Relaxed crystal structures

Mg2ZnTeO6 (Pna21), relaxed in r2SCAN+rVV10:
{"group": "Pna2_1", "cell": {"a": 5.254, "b": 8.847, "c": 9.411}, "sites": [["Mg", "4a", 0.6879, 0.836, 0], ["Mg", "4a", 0.1843, 0.3468, 0.7854], ["Zn", "4a", 0.8038, 0.6481, 0.6848], ["Te", "4a", 0.6804, 0.486, -0.0005], ["O", "4a", 0.3391, 0.8483, 0.8918], ["O", "4a", 0.0245, 0.4849, 0.6235], ["O", "4a", 0.4523, 0.6596, 0.6287], ["O", "4a", 0.5417, 0.6572, 0.1159], ["O", "4a", 0.8343, 0.342, 0.8783], ["O", "4a", 0.3698, 0.4979, 0.9005]]}

Ca3Mg3Te2O12 (Ia-3d), relaxed in r2SCAN+rVV10:
{"group": "Ia-3d", "cell": {"a": 12.573}, "sites": [["Ca", "24c", 0.125, 0, 0.25], ["Mg", "24d", 0.375, 0, 0.25], ["Te", "16a", 0, 0, 0], ["O", "96h", -0.027, 0.0478, 0.143]]}

Ca3Mg3Te2O12 (Ia-3d), relaxed in r2SCAN:
{"group": "Ia-3d", "cell": {"a": 12.615}, "sites": [["Ca", "24c", 0.125, 0, 0.25], ["Mg", "24d", 0.375, 0, 0.25], ["Te", "16a", 0, 0, 0], ["O", "96h", -0.0268, 0.0469, 0.1429]]}

Sr3Mg3Te2O12 (Ia-3d), relaxed in r2SCAN+rVV10:
{"group": "Ia-3d", "cell": {"a": 12.862}, "sites": [["Sr", "24c", 0.125, 0, 0.25], ["Mg", "24d", 0.375, 0, 0.25], ["Te", "16a", 0, 0, 0], ["O", "96h", -0.0298, 0.0448, 0.1403]]}

MgZn2TeSe2 (I-4m2), relaxed in r2SCAN+rVV10:
{"group": "I-4m2", "cell": {"a": 4.169, "c": 17.614}, "sites": [["Mg", "2a", 0, 0, 0], ["Zn", "4e", 0, 0, 0.3388], ["Se", "4f", 0, 0.5, 0.0845], ["Te", "2d", 0, 0.5, 0.75]]}

LiMgInTeO6 (Pna21), relaxed in r2SCAN+rVV10:
{"group": "Pna2_1", "cell": {"a": 5.443, "b": 8.817, "c": 9.483}, "sites": [["Li", "4a", 0.6475, 0.8312, 0], ["In", "4a", 0.1585, 0.3521, 0.7994], ["Mg", "4a", 0.7999, 0.6519, 0.6969], ["Te", "4a", 0.6613, 0.4982, 0.0195], ["O", "4a", 0.3102, 0.8524, 0.9036], ["O", "4a", 0.0374, 0.4977, 0.6341], ["O", "4a", 0.4573, 0.6587, 0.639], ["O", "4a", 0.551, 0.6618, 0.1449], ["O", "4a", 0.8069, 0.3444, 0.895], ["O", "4a", 0.3525, 0.5043, 0.9282]]}

Ca3Mg3Te2O12 (P1), relaxed in r2SCAN+rVV10:
{"group": "P1", "cell": {"a": 5.339, "b": 5.492, "c": 7.679, "alpha": 89.98, "beta": 89.77, "gamma": 90.43}, "sites": [["Mg", "1a", 0.983, 0.06, 0.25], ["Ca", "1a", 0.4937, 0.5646, 0.2594], ["Ca", "1a", 0.0006, 0.9639, 0.7565], ["Ca", "1a", 0.4708, 0.4584, 0.7548], ["Mg", "1a", -0.0153, 0.5126, 0.0099], ["Mg", "1a", 0.4861, 0.0143, 0.5034], ["Te", "1a", 0.4835, 0.0149, 0.0112], ["Te", "1a", -0.0131, 0.5114, 0.5038], ["O", "1a", 0.072, 0.4448, 0.2656], ["O", "1a", 0.3622, 0.9848, 0.2478], ["O", "1a", 0.8949, 0.5512, 0.7455], ["O", "1a", 0.5775, 0.0342, 0.7694], ["O", "1a", 0.6719, 0.3036, 0.0587], ["O", "1a", 0.8146, 0.8112, 0.441], ["O", "1a", 0.3009, 0.7212, 0.9622], ["O", "1a", 0.178, 0.2296, 0.5631], ["O", "1a", 0.6891, 0.324, 0.4678], ["O", "1a", 0.7826, 0.8346, 0.0707], ["O", "1a", 0.2823, 0.7038, 0.5451], ["O", "1a", 0.1957, 0.2079, 0.9589]]}

Ca3Mg3Te2O12 (R3), relaxed in r2SCAN+rVV10:
{"group": "R3", "cell": {"a": 8.961, "c": 10.773}, "sites": [["Ca", "9b", 0.04, 0.2656, 0.213], ["Mg", "9b", -0.0384, -0.2607, -0.2122], ["Te", "3a", 0, 0, -0.0085], ["Te", "3a", 0, 0, 0.5128], ["O", "9b", 0.0447, 0.1973, 0.4136], ["O", "9b", -0.0218, -0.1926, -0.3919], ["O", "9b", 0.186, 0.1604, 0.0975], ["O", "9b", -0.1789, -0.1472, -0.1215]]}
